Relaxed surfaces of Bi2TeO5 (Aem2)

Miller indices refer to the conventional cell with roughly a = 11.6 Å, b = 16.4 Å, c = 5.5 Å. A slab's termination, or an adsorbate's site, needn't be the most stable one. Unless it was free, the lattice is the bulk crystal's, which may come from another functional.

A (100) slab (8 Bi, 20 O and 4 Te atoms), relaxed in r2SCAN+rVV10:
32
Lattice="5.4973 0 0 2.7486 8.221 0 0 0 24.4685" pbc="T T F"
O 4.112 2.418 7.324
O 4.112 5.803 7.324
Bi 2.735 4.11 7.887
Te 5.467 1.325 7.998
Te 5.467 6.896 7.998
O 1.067 2.586 8.836
O 6.564 5.635 8.836
O 4.609 0.67 9.512
O 4.609 7.551 9.512
O 3.387 4.11 9.82
Bi 5.331 4.11 10.837
Bi 2.721 1.4 10.979
Bi 2.721 6.821 10.979
O 4.282 2.642 12.007
O 4.282 5.579 12.007
O 1.085 0 12.234
O 3.833 0 12.234
O 1.533 2.642 12.461
O 7.03 5.579 12.461
Bi 5.469 1.4 13.49
Bi 5.469 6.821 13.49
Bi 2.582 4.11 13.631
O 6.135 4.11 14.648
O 1.86 0.67 14.956
O 7.357 7.551 14.956
O 3.815 2.586 15.632
O 3.815 5.635 15.632
Te 2.718 1.325 16.47
Te 2.718 6.896 16.47
Bi 5.484 4.11 16.581
O 1.364 2.418 17.145
O 6.861 5.803 17.145
